Relaxed point defects in W2B (I4/mcm)

Each is one defect in a periodic cell, named by the atoms that it adds and removes. Nearby atoms may have rearranged, and its site needn't be the most stable one. Unless it was free, the lattice is the bulk crystal's, which may come from another functional.

One interstitial H atom (B12HW24), relaxed in r2SCAN with the lattice free:
37
Lattice="-5.5619 -5.5619 0 11.124 -0.0001 0 -8.3429 -8.3429 7.1715" pbc="T T T"
B -5.562 -5.568 1.191
H -2.777 -5.567 1.19
B 0.007 -5.567 1.191
B -2.777 -2.782 1.191
B 2.784 -2.79 1.191
W -6.503 -7.404 2.393
W -0.928 -7.416 2.391
W -3.747 -6.537 2.42
W 1.841 -6.511 2.385
W -1.808 -4.598 2.42
W 3.728 -4.623 2.385
W 0.948 -3.73 2.393
W 6.498 -3.718 2.391
B -2.773 -8.354 3.594
B 2.78 -8.342 3.594
B 0.01 -5.572 3.594
B 5.559 -5.563 3.594
W -9.284 -10.185 4.772
W -3.717 -10.19 4.77
W -6.5 -9.289 4.785
W -0.939 -9.29 4.78
W -4.617 -7.407 4.785
W 0.946 -7.406 4.78
W -1.833 -6.512 4.772
W 3.724 -6.506 4.77
B -11.115 -11.123 5.959
B -5.564 -11.135 5.959
B -8.346 -8.353 5.959
B -2.771 -8.343 5.959
W -12.091 -12.939 7.135
W -4.588 -9.319 7.135
W -6.501 -12.968 7.168
W -9.271 -12.061 7.163
W -3.722 -12.074 7.159
W -7.408 -10.197 7.163
W -1.833 -10.185 7.159
W 0.946 -9.291 7.168
